Relaxed structures from a DFT study of a Si dangling bond (backed by two Si and one O) near the interface of Al-doped HfO2/SiO2 on Si(001)

They can include metastable forms and reference structures, such as a clean host or a free molecule. Learned potentials proposed many of the starting structures, and made any amorphous part.

A periodic cell (Al4H3Hf30O130Si122, charge +1), relaxed in r2SCAN:
289
Lattice="10.8885 0 0 0 10.8885 0 1.0586 -0.7859 38.2747" pbc="T T T"
O 0.196 5.342 0.108
O 2.969 2.817 0.155
Si 9.412 9.202 0.262
Si 2.017 1.522 0.367
Si 6.466 0.762 0.538
Si 1.278 6.549 0.534
Si 7.244 6.943 0.513
Si 4.124 3.847 0.648
Si 4.824 9.921 0.614
Si 10.116 4.344 0.918
Si 0.271 2.474 1.704
Si 0.118 8.158 1.729
Si 8.312 10.759 1.683
Si 5.643 2.565 1.842
Si 2.908 5.436 1.829
Si 5.692 8.121 1.818
Si 3.016 10.83 1.779
Si 8.33 5.398 1.902
Si 9.69 1.228 3.064
Si 1.548 4.008 3.145
Si 1.565 9.473 3.067
Si 6.997 3.951 3.171
Si 4.291 6.779 3.155
Si 9.745 6.796 3.215
Si 7.054 9.431 3.207
Si 4.265 1.29 3.252
Si 0.202 -0.079 4.456
Si 5.657 -0.09 4.542
Si 8.397 2.622 4.493
Si 0.199 5.37 4.519
Si 5.642 5.371 4.494
Si 2.91 8.127 4.488
Si 2.891 2.654 4.556
Si 8.363 8.09 4.591
Si 1.528 1.278 5.879
Si 7.023 1.284 5.87
Si 4.282 4.027 5.866
Si 9.726 4.001 5.875
Si 1.579 6.736 5.856
Si 6.991 6.709 5.904
Si 4.273 9.452 5.889
Si 9.762 9.46 5.872
Si 2.912 -0.07 7.244
Si 8.385 -0.075 7.216
Si 11.081 2.647 7.246
Si 5.646 2.651 7.213
Si 2.938 5.385 7.22
Si 0.209 8.082 7.221
Si 5.628 8.083 7.249
Si 8.365 5.354 7.252
Si 4.292 1.298 8.595
Si 9.72 1.275 8.594
Si 1.585 4.019 8.575
Si 6.991 3.996 8.6
Si 4.274 6.723 8.612
Si 9.735 6.737 8.604
Si 1.545 9.44 8.59
Si 7.016 9.466 8.575
Si 11.063 -0.099 9.95
Si 8.345 2.616 9.941
Si 11.131 5.38 9.941
Si 2.905 8.09 9.945
Si 5.672 -0.06 9.951
Si 2.927 2.66 9.953
Si 5.64 5.363 9.96
Si 8.36 8.115 9.952
Si 9.754 3.976 11.223
Si 1.556 1.257 11.269
Si 4.292 4.005 11.337
Si 6.986 6.761 11.296
Si 4.285 9.452 11.26
Si 7.022 1.279 11.37
Si 1.575 6.748 11.35
Si 9.694 9.47 11.36
Si 8.428 5.379 12.524
Si 2.951 -0.074 12.612
Si 11.051 2.583 12.604
Si 5.659 2.653 12.711
Si 2.967 5.394 12.702
Si 5.582 8.108 12.669
Si 11.076 8.117 12.697
Si 8.343 -0.084 12.796
Si 1.549 3.967 13.883
Si 7.065 4.106 13.926
Si 4.287 1.26 14.037
Si 9.699 6.718 13.988
Si 1.599 9.473 14.004
Si 9.735 1.295 14.137
Si 4.302 6.733 14.148
Si 6.902 9.437 14.112
Si 10.899 5.101 15.199
Si 6.243 5.877 15.231
Si 7.891 7.615 15.182
Si 0.592 0.22 15.349
Si 2.734 2.502 15.257
Si 8.591 3.014 15.306
Si 3.039 8.277 15.436
Si 5.255 10.527 15.468
O 1.637 1.397 15.784
O 9.766 4.063 15.751
O 4.152 9.387 15.889
H 3.344 3.175 16.429
O 0.852 5.588 16.494
H 8.244 7.936 16.583
O 7.817 2.641 16.692
O 6.172 5.377 16.787
O 2.305 7.724 16.796
O 11.168 10.383 16.779
O 5.671 0.315 16.881
Si 1.21 6.766 17.527
O 9.751 1.391 17.836
O 10.729 7.549 17.871
Si 8.341 2.111 18.131
Si 10.535 0.028 18.161
O 4.071 5.089 18.232
Si 5.611 5.562 18.28
Si 6 0.14 18.465
O 7.266 1.103 18.735
O 6.451 9.509 18.736
O 9.536 9.763 18.68
O 5.698 7.083 18.789
O 1.771 6.097 18.888
O 8.254 7.566 18.962
Si 9.743 8.182 18.981
O 8.577 3.259 19.24
O 6.396 4.634 19.326
O 0.713 0.332 19.354
Si 2.993 5.178 19.425
Si 6.778 8.098 19.43
O 4.814 0.587 19.465
O 2.524 3.655 19.804
Si 7.602 4.09 20.225
O 10.412 8.019 20.437
O 3.646 5.856 20.743
O 8.537 5.297 20.809
Si 11.179 0.68 20.882
O 9.552 0.932 20.908
O 6.717 8.151 21.04
O 6.869 0.148 21.303
O 0.976 2.07 21.347
Si 2.281 3.038 21.279
Hf 4.908 0.699 21.446
O 6.929 3.231 21.441
Si 8.336 0.439 21.828
O 3.521 2.202 21.916
O 0.647 10.335 21.869
O 2.003 4.322 22.246
O 1.899 7.862 22.181
O 3.882 10.142 22.18
Si 9.079 5.696 22.269
Hf 10.853 8.511 22.256
Hf 2.995 6.305 22.534
Al 7.576 8.501 22.471
O 8.845 9.846 22.495
O 10.634 5.526 22.614
O 8.898 7.305 22.661
O 8.173 1.351 23.182
O 8.151 4.796 23.281
O 5.453 1.44 23.378
Hf 6.844 2.951 23.422
O 4.202 7.563 23.491
Al 0.83 4.472 23.625
Hf 2.89 9.31 23.619
O 6.928 8.954 24.051
O 0.782 8.747 24.239
O 5.094 3.775 24.341
O 1.94 5.75 24.307
Hf 3.787 2.064 24.439
O 2.61 0.318 24.568
O 10.273 0.546 24.645
O 1.976 3.111 24.574
O 10.365 3.775 24.616
Hf 8.478 -0.285 24.654
Hf 5.563 7.895 25.237
Hf 8.738 5.089 25.257
O 6.921 6.163 25.277
Hf 11.191 2.056 25.404
O 7.524 3.403 25.377
O 3.96 9.251 25.4
O 10.2 6.311 25.774
O 7.538 0.836 25.85
O 4.327 6.305 25.911
Hf 10.991 8.187 26.036
O 9.24 9.291 26.006
Hf 5.684 4.708 26.137
Hf 2.499 5.296 26.171
O 4.307 1.429 26.3
Hf 2.966 -0.196 26.653
O 1.543 1.431 26.845
O 3.865 3.972 26.874
O 1.511 6.842 27.026
O 6.324 8.507 27.019
O 10.055 2.246 27.144
O 1.424 9.354 27.113
Hf 8.051 2.23 27.171
O 0.97 4.304 27.163
O 8.661 4.653 27.341
O 6.249 3.224 27.572
O 6.122 5.848 27.892
O 9.947 7.673 27.866
Hf 10.388 5.668 27.994
Hf 8.652 9.259 28.011
O 3.837 9.066 28.2
O 7.927 0.354 28.317
Hf 4.389 2.415 28.271
O 3.127 0.745 28.529
Hf 0.935 2.61 28.47
Hf 5.597 7.669 28.71
Hf 2.037 8.009 28.667
O 3.59 6.601 28.989
O 10.175 9.983 29.042
O 2.728 3.327 29.168
Hf 7.081 4.696 29.19
O 7.953 2.816 29.418
O 7.605 8.25 29.35
O 5.419 0.935 29.468
O 10.79 4.079 29.471
O 11.644 6.586 29.605
O 5.192 3.89 29.805
O 8.9 5.762 29.765
Hf 3.884 -0.544 29.885
Hf 7.391 1.063 30.066
O 1.871 9.497 30.113
Hf 3.564 5.002 30.186
O 11.692 1.508 30.262
O 6.436 6.31 30.451
O 5.04 8.68 30.464
Hf 10.935 -0.415 30.721
Al 8.068 7.092 30.734
Hf 10.905 5.35 31.024
O 8.905 0.19 31.131
O 1.946 4.84 31.451
O 3.808 -0.053 31.781
O 6.552 0.313 31.823
O 4.025 6.132 31.783
Al 1.207 2.207 31.87
O 9.458 6.623 32.036
O 7.476 8.256 31.997
Hf 5.421 7.617 32.233
O 10.09 9.176 32.228
O 10.862 3.461 32.355
O 0.925 7.073 32.531
O 11.463 0.67 32.616
O 2.736 2.475 32.636
Si 5.138 0.006 32.652
Hf 7.973 10.028 32.728
Si 10.37 7.708 32.889
O 7.274 3.453 33.13
Hf 2.539 6.013 33.218
O 6.267 6.06 33.205
O 5.643 9.472 33.238
O 3.509 7.986 33.347
O 5.098 1.371 33.501
O 4.681 3.921 33.502
O 9.154 1.42 33.595
Si 3.929 2.487 33.698
Si 6.177 4.561 33.722
Si 10.69 0.946 34.017
Si 10.946 3.723 34.017
Si 8.293 2.727 34.19
O 1.056 4.925 34.216
O 10.101 7.984 34.491
O 9.411 3.858 34.564
O 3.471 -0.452 34.66
O 7.607 -0.464 34.671
O 11.398 2.261 34.653
Si 3.206 8.844 34.697
O 10.676 -0.341 34.976
O 3.491 5.833 34.975
O 1.628 8.619 34.999
O 3.499 2.121 35.24
O 6.575 4.586 35.282
O 7.484 2.066 35.418
Si 11.014 9.009 35.411
Si 7.074 0.535 35.82
Si 3.885 0.639 35.812
O 4.041 8.202 35.929
O 5.467 0.473 36.157
Si 3.9 6.621 36.292
Si 6.357 4.945 36.807
O 5.279 6.131 36.982
O 10.848 8.908 37.016
O 2.923 0.246 37.086
O 7.846 0.244 37.225
O 2.764 6.482 37.435
O 7.749 5.425 37.456
H 5.592 8.818 37.476
O 5.869 3.617 37.569
O 9.404 7.218 38.251

A periodic cell (Al4H3Hf30O130Si122, charge +1), relaxed in r2SCAN:
289
Lattice="10.8885 0 0 0 10.8885 0 1.0586 -0.7859 38.2747" pbc="T T T"
O 0.202 5.339 0.112
O 2.974 2.813 0.156
Si 9.419 9.197 0.266
Si 2.024 1.518 0.368
Si 6.472 0.756 0.541
Si 1.285 6.545 0.537
Si 7.251 6.938 0.516
Si 4.83 9.916 0.618
Si 4.131 3.842 0.651
Si 10.122 4.339 0.922
Si 0.277 2.468 1.706
Si 0.124 8.154 1.732
Si 8.319 10.755 1.685
Si 5.648 2.56 1.845
Si 2.914 5.431 1.833
Si 5.698 8.115 1.821
Si 3.022 10.826 1.782
Si 8.337 5.394 1.906
Si 9.694 1.226 3.067
Si 1.551 4.005 3.147
Si 1.569 9.471 3.069
Si 7.001 3.949 3.174
Si 4.295 6.776 3.159
Si 9.749 6.794 3.218
Si 7.059 9.428 3.209
Si 4.269 1.288 3.254
Si 0.207 -0.082 4.458
Si 5.661 -0.092 4.545
Si 8.401 2.62 4.495
Si 0.202 5.368 4.522
Si 5.646 5.369 4.496
Si 2.914 8.125 4.491
Si 2.895 2.651 4.558
Si 8.368 8.088 4.594
Si 1.533 1.275 5.882
Si 7.028 1.281 5.872
Si 4.286 4.025 5.868
Si 9.73 3.999 5.878
Si 1.583 6.733 5.858
Si 6.995 6.706 5.907
Si 4.277 9.45 5.892
Si 9.766 9.458 5.875
Si 2.916 -0.073 7.247
Si 8.389 -0.077 7.218
Si 5.649 2.648 7.215
Si 11.085 2.645 7.248
Si 2.942 5.383 7.223
Si 0.213 8.079 7.224
Si 8.369 5.352 7.255
Si 5.632 8.081 7.252
Si 4.295 1.296 8.597
Si 9.723 1.273 8.597
Si 1.588 4.018 8.577
Si 6.994 3.995 8.602
Si 4.277 6.721 8.614
Si 9.738 6.735 8.606
Si 1.548 9.438 8.593
Si 7.019 9.464 8.578
Si 8.348 2.614 9.943
Si 11.133 5.378 9.943
Si 2.907 8.088 9.948
Si 5.674 -0.062 9.953
Si 11.066 -0.101 9.951
Si 2.93 2.658 9.955
Si 5.643 5.361 9.963
Si 8.362 8.113 9.954
Si 9.755 3.975 11.225
Si 1.558 1.256 11.271
Si 4.294 4.004 11.339
Si 6.987 6.759 11.298
Si 4.287 9.45 11.262
Si 7.024 1.277 11.372
Si 1.576 6.747 11.353
Si 9.695 9.469 11.362
Si 8.43 5.377 12.526
Si 2.953 -0.075 12.614
Si 11.053 2.581 12.606
Si 5.66 2.651 12.713
Si 2.968 5.393 12.704
Si 5.583 8.107 12.671
Si 11.077 8.115 12.699
Si 8.344 -0.086 12.798
Si 1.549 3.965 13.885
Si 7.065 4.105 13.928
Si 4.288 1.259 14.039
Si 9.699 6.717 13.991
Si 1.599 9.473 14.006
Si 9.736 1.294 14.139
Si 6.903 9.435 14.115
Si 4.302 6.732 14.15
Si 10.899 5.099 15.201
Si 6.242 5.875 15.233
Si 7.891 7.613 15.185
Si 2.735 2.501 15.258
Si 8.591 3.012 15.308
Si 0.593 0.219 15.35
Si 3.038 8.276 15.438
Si 5.255 10.526 15.471
O 1.637 1.396 15.786
O 9.766 4.061 15.753
O 4.152 9.385 15.892
H 3.345 3.173 16.43
O 0.852 5.586 16.495
H 8.243 7.935 16.586
O 7.817 2.639 16.694
O 6.168 5.374 16.79
O 2.303 7.724 16.797
O 11.167 10.383 16.78
O 5.669 0.315 16.883
Si 1.207 6.766 17.529
O 9.751 1.391 17.84
O 10.725 7.548 17.869
Si 8.339 2.11 18.133
Si 10.533 0.027 18.163
O 4.064 5.088 18.232
Si 5.606 5.559 18.282
Si 5.998 0.14 18.467
O 7.265 1.103 18.738
O 6.448 9.508 18.737
O 9.532 9.762 18.677
O 5.694 7.08 18.792
O 1.766 6.098 18.89
O 8.249 7.565 18.963
Si 9.738 8.182 18.979
O 8.574 3.26 19.241
O 6.388 4.628 19.327
O 0.711 0.328 19.356
Si 2.987 5.177 19.426
Si 6.774 8.097 19.431
O 4.813 0.588 19.468
O 2.516 3.655 19.807
Si 7.596 4.087 20.225
O 10.407 8.02 20.436
O 3.642 5.853 20.744
O 8.525 5.3 20.808
Si 11.179 0.676 20.886
O 9.551 0.929 20.91
O 6.713 8.152 21.041
O 6.869 0.146 21.307
Si 2.279 3.036 21.283
Hf 4.908 0.703 21.449
O 0.977 2.065 21.351
O 6.928 3.227 21.443
Si 8.336 0.437 21.832
O 3.523 2.206 21.919
O 0.645 10.331 21.873
O 1.899 7.867 22.175
O 3.878 10.148 22.179
O 1.999 4.317 22.253
Si 9.07 5.7 22.266
Hf 10.85 8.506 22.255
Hf 2.994 6.312 22.533
Al 7.569 8.504 22.473
O 8.845 9.845 22.501
O 10.63 5.54 22.602
O 8.889 7.307 22.661
O 8.176 1.349 23.185
O 8.153 4.794 23.282
O 5.455 1.439 23.383
Hf 6.848 2.947 23.424
O 4.2 7.57 23.486
Al 0.821 4.494 23.618
Hf 2.885 9.316 23.616
O 6.925 8.95 24.055
O 0.78 8.748 24.237
O 5.102 3.772 24.346
O 1.927 5.773 24.296
Hf 3.796 2.066 24.452
O 2.608 0.328 24.57
O 2.004 3.153 24.623
O 10.372 3.778 24.607
Hf 8.493 -0.287 24.658
O 10.28 0.56 24.652
Hf 5.557 7.891 25.236
Hf 8.735 5.087 25.26
O 6.924 6.159 25.28
Hf 11.201 2.068 25.414
O 7.533 3.396 25.378
O 3.956 9.252 25.396
O 10.203 6.3 25.776
O 7.544 0.827 25.853
O 4.323 6.288 25.897
Hf 11.004 8.171 26.034
O 9.254 9.284 26.007
Hf 5.686 4.706 26.142
Hf 2.493 5.258 26.148
O 4.315 1.42 26.307
Hf 2.968 -0.2 26.657
O 1.547 1.423 26.852
O 3.871 3.963 26.882
O 1.523 6.818 27.021
O 6.317 8.498 27.015
O 10.06 2.242 27.145
O 1.433 9.339 27.11
Hf 8.056 2.222 27.172
O 0.968 4.287 27.164
O 8.664 4.65 27.345
O 6.255 3.217 27.574
O 6.125 5.842 27.894
O 9.966 7.666 27.868
Hf 10.396 5.657 27.996
Hf 8.671 9.254 28.014
O 3.843 9.059 28.2
O 7.937 0.346 28.319
Hf 4.398 2.408 28.279
O 3.132 0.739 28.535
Hf 0.943 2.599 28.48
Hf 5.604 7.665 28.711
Hf 2.045 7.993 28.662
O 3.603 6.598 28.997
O 10.19 9.98 29.043
O 2.734 3.32 29.174
Hf 7.09 4.69 29.19
O 7.617 8.243 29.346
O 7.958 2.808 29.42
O 5.427 0.925 29.47
O 10.796 4.068 29.476
O 11.655 6.572 29.606
O 5.199 3.883 29.806
O 8.91 5.756 29.765
Hf 3.887 -0.555 29.887
Hf 7.4 1.054 30.067
O 1.879 9.483 30.113
Hf 3.572 4.997 30.189
O 11.702 1.498 30.269
O 6.446 6.304 30.452
O 5.051 8.675 30.466
Hf 10.946 -0.425 30.727
Al 8.078 7.086 30.733
Hf 10.915 5.341 31.027
O 8.914 0.18 31.132
O 1.955 4.833 31.456
O 3.816 -0.06 31.783
O 6.561 0.308 31.826
O 4.035 6.124 31.787
Al 1.216 2.198 31.877
O 9.467 6.616 32.037
O 7.486 8.25 31.995
Hf 5.431 7.609 32.234
O 10.099 9.167 32.231
O 10.872 3.453 32.359
O 0.934 7.065 32.534
O 11.472 0.66 32.621
O 2.746 2.468 32.639
Si 5.147 -0.001 32.653
Hf 7.981 10.021 32.73
Si 10.378 7.699 32.893
O 7.284 3.447 33.133
Hf 2.548 6.006 33.221
O 6.277 6.054 33.208
O 5.653 9.465 33.238
O 3.518 7.979 33.349
O 5.107 1.364 33.504
O 4.691 3.914 33.505
O 9.163 1.413 33.597
Si 3.938 2.481 33.701
Si 6.186 4.555 33.725
Si 10.697 0.938 34.022
Si 10.956 3.715 34.021
Si 8.301 2.721 34.193
O 1.065 4.917 34.22
O 10.11 7.975 34.494
O 9.421 3.851 34.568
O 3.48 -0.458 34.663
O 7.615 -0.471 34.673
O 11.407 2.253 34.657
Si 3.214 8.838 34.7
O 10.682 -0.349 34.98
O 3.499 5.826 34.978
O 1.636 8.613 35
O 3.508 2.114 35.243
O 6.583 4.579 35.285
O 7.492 2.06 35.421
Si 11.022 9.001 35.414
Si 7.082 0.529 35.822
Si 3.893 0.633 35.814
O 4.049 8.197 35.931
O 5.475 0.466 36.161
Si 3.909 6.616 36.295
Si 6.365 4.94 36.81
O 5.288 6.126 36.984
O 10.857 8.901 37.019
O 2.931 0.24 37.088
O 7.854 0.238 37.228
O 2.773 6.478 37.439
O 7.758 5.42 37.459
H 5.595 8.813 37.481
O 5.877 3.613 37.573
O 9.409 7.215 38.255

A periodic cell (Al4H3Hf30O130Si122, charge +1), relaxed in HSE06:
289
Lattice="10.8885 0 0 0 10.8885 0 1.0586 -0.7859 38.2747" pbc="T T T"
O 8.354 8.004 0.002
O 0.204 5.337 0.145
O 2.975 2.826 0.183
Si 9.426 9.194 0.278
Si 2.039 1.524 0.387
Si 7.257 6.944 0.539
Si 6.479 0.753 0.565
Si 1.292 6.537 0.563
Si 4.136 3.846 0.675
Si 4.833 9.922 0.651
Si 10.135 4.348 0.969
Si 0.286 2.466 1.723
Si 0.13 8.157 1.743
Si 8.328 10.753 1.699
Si 5.705 8.121 1.843
Si 3.028 10.838 1.81
Si 5.655 2.562 1.861
Si 2.919 5.431 1.859
Si 8.338 5.407 1.932
Si 9.697 1.23 3.077
Si 1.569 9.48 3.08
Si 1.553 4.006 3.163
Si 7.001 3.956 3.188
Si 4.298 6.784 3.174
Si 9.752 6.805 3.233
Si 7.066 9.435 3.222
Si 4.275 1.299 3.273
Si 0.207 -0.073 4.466
Si 8.405 2.629 4.5
Si 0.204 5.377 4.529
Si 5.647 5.378 4.506
Si 2.915 8.138 4.496
Si 5.667 -0.084 4.552
Si 2.898 2.662 4.571
Si 8.372 8.099 4.606
Si 1.532 1.287 5.885
Si 7.029 1.294 5.873
Si 4.285 4.039 5.875
Si 9.73 4.011 5.88
Si 1.583 6.748 5.858
Si 6.995 6.718 5.91
Si 4.277 9.463 5.893
Si 9.765 9.472 5.88
Si 2.916 -0.059 7.243
Si 8.389 -0.06 7.217
Si 5.651 2.663 7.212
Si 11.084 2.66 7.245
Si 2.94 5.401 7.22
Si 0.213 8.093 7.221
Si 5.63 8.095 7.248
Si 8.369 5.364 7.253
Si 4.293 1.314 8.588
Si 9.72 1.291 8.591
Si 1.583 4.039 8.568
Si 6.993 4.009 8.595
Si 4.274 6.739 8.607
Si 9.735 6.752 8.597
Si 1.546 9.455 8.585
Si 7.014 9.483 8.568
Si 11.065 -0.081 9.939
Si 5.672 -0.041 9.94
Si 8.347 2.632 9.934
Si 2.927 2.681 9.936
Si 5.64 5.378 9.948
Si 11.128 5.397 9.933
Si 2.904 8.107 9.935
Si 8.359 8.133 9.935
Si 1.553 1.289 11.25
Si 9.749 3.997 11.213
Si 4.279 9.476 11.241
Si 4.29 4.023 11.32
Si 1.569 6.769 11.336
Si 6.984 6.78 11.273
Si 9.689 9.49 11.34
Si 7.021 1.298 11.358
Si 8.418 5.4 12.505
Si 2.948 -0.038 12.582
Si 11.05 2.61 12.592
Si 5.583 8.129 12.634
Si 5.657 2.676 12.692
Si 2.961 5.412 12.677
Si 11.065 8.138 12.674
Si 8.345 -0.063 12.775
Si 1.546 3.995 13.872
Si 7.053 4.136 13.91
Si 4.287 1.285 14.013
Si 9.687 6.737 13.962
Si 1.579 9.522 13.958
Si 9.728 1.325 14.117
Si 4.297 6.761 14.101
Si 6.902 9.452 14.074
Si 2.736 2.526 15.234
Si 10.886 5.127 15.182
Si 6.218 5.904 15.211
Si 7.876 7.629 15.151
Si 0.581 0.256 15.332
Si 8.578 3.041 15.284
Si 3.028 8.321 15.348
Si 5.26 10.54 15.425
O 1.636 1.424 15.749
O 9.757 4.083 15.722
O 4.148 9.407 15.817
H 3.347 3.19 16.41
O 0.816 5.637 16.48
H 8.229 7.955 16.549
O 7.788 2.678 16.661
O 2.257 7.79 16.684
O 5.683 0.285 16.847
O 6.115 5.423 16.77
O 11.15 10.443 16.769
Si 1.175 6.862 17.454
O 9.691 1.418 17.806
O 10.694 7.634 17.8
Si 10.499 0.079 18.145
Si 8.285 2.139 18.104
O 4.027 5.138 18.226
Si 5.574 5.585 18.273
Si 5.991 0.109 18.435
O 7.2 1.145 18.706
O 6.515 9.503 18.699
O 9.517 9.806 18.669
O 1.771 6.296 18.833
O 5.706 7.092 18.809
O 8.272 7.572 18.958
Si 9.74 8.228 18.954
O 8.532 3.278 19.218
O 0.653 0.414 19.347
O 6.349 4.63 19.302
O 4.783 0.464 19.427
Si 2.911 5.294 19.375
Si 6.8 8.104 19.425
O 2.263 3.838 19.704
Si 7.558 4.101 20.205
O 10.432 8.069 20.4
O 3.574 5.907 20.715
O 8.48 5.312 20.795
Si 11.129 0.753 20.878
O 9.501 0.977 20.947
O 6.741 8.174 21.035
Si 2.239 3.098 21.14
O 6.821 0.206 21.31
O 0.932 2.138 21.338
Hf 4.832 0.719 21.399
O 3.552 2.252 21.445
O 6.91 3.248 21.434
Si 8.283 0.454 21.846
O 0.609 10.401 21.851
Si 9.074 5.681 22.238
O 1.882 7.901 22.187
Hf 10.86 8.573 22.215
O 3.82 10.178 22.204
O 2.07 4.285 22.263
O 10.627 5.44 22.525
Hf 2.961 6.324 22.518
Al 7.587 8.476 22.481
O 8.81 9.859 22.505
O 8.938 7.297 22.634
O 8.105 1.325 23.225
O 8.154 4.802 23.277
O 5.284 1.538 23.391
Hf 6.791 2.95 23.396
O 4.17 7.556 23.501
Al 0.822 4.453 23.566
Hf 2.885 9.34 23.651
O 6.928 8.881 24.066
O 0.766 8.776 24.234
O 5.139 3.825 24.337
O 1.873 5.77 24.273
O 10.387 3.755 24.596
Hf 8.522 -0.297 24.671
O 2.683 0.361 24.665
O 10.284 0.579 24.668
O 2.014 3.188 24.673
Hf 3.848 2.143 24.771
Hf 8.733 5.037 25.247
Hf 5.538 7.843 25.229
O 6.921 6.119 25.298
Hf 11.215 2.072 25.448
O 7.525 3.363 25.375
O 3.942 9.202 25.425
O 10.176 6.265 25.798
O 7.583 0.794 25.889
O 4.294 6.195 25.918
Hf 11.02 8.116 26.02
O 9.282 9.261 26.025
Hf 2.472 5.151 26.076
Hf 5.705 4.683 26.151
O 4.452 1.239 26.468
O 3.861 3.71 26.635
Hf 2.986 -0.263 26.712
O 1.614 1.432 26.855
O 1.53 6.741 27.011
O 6.257 8.434 27.012
O 1.437 9.279 27.116
Hf 8.072 2.203 27.19
O 10.086 2.191 27.178
O 0.961 4.23 27.155
O 8.667 4.597 27.352
O 6.258 3.194 27.593
O 6.104 5.799 27.917
O 10.027 7.651 27.883
Hf 10.412 5.619 27.993
Hf 8.734 9.24 28.035
O 3.824 9.037 28.23
O 7.95 0.314 28.346
Hf 4.433 2.334 28.33
Hf 0.983 2.564 28.501
O 3.096 0.718 28.614
Hf 5.608 7.634 28.725
Hf 2.031 7.934 28.653
O 3.61 6.57 29.022
O 2.777 3.347 29.118
O 10.221 9.98 29.073
Hf 7.101 4.656 29.197
O 7.641 8.209 29.327
O 7.953 2.771 29.436
O 5.425 0.886 29.505
O 10.825 4.04 29.481
O 11.662 6.528 29.608
O 5.214 3.848 29.828
O 8.922 5.721 29.77
Hf 3.855 -0.608 29.928
Hf 7.407 1.015 30.087
O 1.873 9.429 30.136
Hf 3.597 4.975 30.216
O 0.845 1.486 30.309
O 6.461 6.279 30.456
O 5.06 8.643 30.481
Al 8.092 7.061 30.724
Hf 10.965 -0.443 30.764
Hf 10.93 5.311 31.033
O 8.921 0.149 31.162
O 1.973 4.813 31.465
O 3.827 -0.112 31.823
O 6.57 0.272 31.843
O 4.052 6.098 31.817
Al 1.236 2.179 31.918
O 9.488 6.597 32.032
O 7.503 8.218 31.993
Hf 5.454 7.576 32.246
O 10.115 9.143 32.248
O 10.896 3.436 32.39
O 0.943 7.033 32.548
Si 5.164 -0.04 32.677
O 11.488 0.643 32.651
O 2.777 2.449 32.653
Hf 7.984 9.984 32.749
Si 10.392 7.674 32.901
O 7.317 3.431 33.17
Hf 2.56 5.989 33.242
O 6.298 6.022 33.222
O 5.691 9.43 33.252
O 3.538 7.955 33.377
O 5.124 1.328 33.518
O 4.727 3.878 33.539
O 9.19 1.408 33.63
Si 3.966 2.451 33.718
Si 6.214 4.532 33.756
Si 10.981 3.696 34.05
Si 10.715 0.924 34.051
Si 8.331 2.708 34.231
O 1.089 4.894 34.242
O 10.127 7.957 34.501
O 9.452 3.834 34.605
O 3.516 -0.489 34.692
O 7.632 -0.481 34.69
O 11.434 2.234 34.68
Si 3.228 8.813 34.724
O 10.694 -0.368 34.999
O 3.507 5.809 34.998
O 1.647 8.605 35.008
O 3.528 2.083 35.254
O 6.614 4.569 35.313
Si 11.034 8.983 35.427
O 7.524 2.042 35.453
Si 7.105 0.512 35.844
Si 3.92 0.611 35.834
O 4.047 8.172 35.961
O 5.5 0.456 36.177
Si 3.914 6.592 36.315
Si 6.381 4.935 36.834
O 5.301 6.117 36.992
O 10.87 8.881 37.028
O 2.96 0.236 37.111
O 7.864 0.219 37.252
O 7.765 5.42 37.488
O 2.785 6.446 37.459
H 5.584 8.815 37.519
O 5.886 3.619 37.603
